Relaxed crystal structures

MgSb2(PO4)2(OH)2 (P1), relaxed in r2SCAN:
{"group": "P1", "cell": {"a": 5.087, "b": 5.438, "c": 8.381, "alpha": 76.24, "beta": 77.79, "gamma": 81.61}, "sites": [["Mg", "1a", 0.0098, -0.021, 0.0145], ["Sb", "1a", 0.413, 0.565, 0.3708], ["Sb", "1a", 0.9265, 0.5977, 0.7964], ["H", "1a", 0.9531, 0.805, 0.4354], ["H", "1a", 0.9092, 0.5171, 0.1067], ["P", "1a", 0.3643, 0.1798, 0.1263], ["P", "1a", 0.4364, 0.9858, 0.6501], ["O", "1a", 0.0424, 0.6518, 0.4948], ["O", "1a", 0.1882, 0.8653, 0.7812], ["O", "1a", 0.2438, 0.2721, 0.9656], ["O", "1a", 0.2572, 0.9086, 0.1917], ["O", "1a", 0.2268, 0.3509, 0.2509], ["O", "1a", 0.3674, 0.2727, 0.6076], ["O", "1a", 0.5038, 0.8664, 0.4997], ["O", "1a", 0.6733, 0.9236, 0.7486], ["O", "1a", 0.6692, 0.1682, 0.0976], ["O", "1a", 0.8403, 0.6681, 0.0339]]}

HfSbH (P-6m2), relaxed in r2SCAN:
{"group": "P-6m2", "cell": {"a": 3.75, "c": 3.932}, "sites": [["Hf", "1a", 0, 0, 0], ["Sb", "1d", "1/3", "2/3", 0.5], ["H", "1e", "2/3", "1/3", 0]]}

ZrSbH (P-6m2), relaxed in r2SCAN:
{"group": "P-6m2", "cell": {"a": 3.781, "c": 3.972}, "sites": [["Zr", "1a", 0, 0, 0], ["Sb", "1d", "1/3", "2/3", 0.5], ["H", "1e", "2/3", "1/3", 0]]}

La2SbH3 (C2/m), relaxed in r2SCAN:
{"group": "C2/m", "cell": {"a": 15.903, "b": 4.161, "c": 7.544, "beta": 115.01}, "sites": [["La", "4i", 0.0274, 0, 0.263], ["La", "4i", 0.2964, 0, 0.3108], ["Sb", "4i", 0.3678, 0, 0.9518], ["H", "4i", 0.095, 0, 0.6209], ["H", "4i", 0.1926, 0, 0.4766], ["H", "4i", 0.4377, 0, 0.5852]]}

La2SbH3 (C2/m), relaxed in HSEsol:
{"group": "C2/m", "cell": {"a": 15.683, "b": 4.112, "c": 7.44, "beta": 114.91}, "sites": [["La", "4i", 0.0273, 0, 0.2623], ["La", "4i", 0.2968, 0, 0.3107], ["Sb", "4i", 0.368, 0, 0.9506], ["H", "4i", 0.0956, 0, 0.6207], ["H", "4i", 0.1929, 0, 0.4783], ["H", "4i", 0.4389, 0, 0.5849]]}

La2SbH3 (P-3m1), relaxed in HSEsol:
{"group": "P-3m1", "cell": {"a": 4.191, "c": 7.047}, "sites": [["La", "2d", "1/3", "2/3", 0.2907], ["Sb", "1a", 0, 0, 0], ["H", "1b", 0, 0, 0.5], ["H", "2d", "1/3", "2/3", 0.6348]]}

ZrSbH (P4/nmm), relaxed in r2SCAN:
{"group": "P4/nmm", "origin": 2, "cell": {"a": 3.764, "c": 6.734}, "sites": [["H", "2a", 0.75, 0.25, 0], ["Zr", "2c", 0.25, 0.25, 0.1654], ["Sb", "2c", 0.25, 0.25, 0.6434]]}
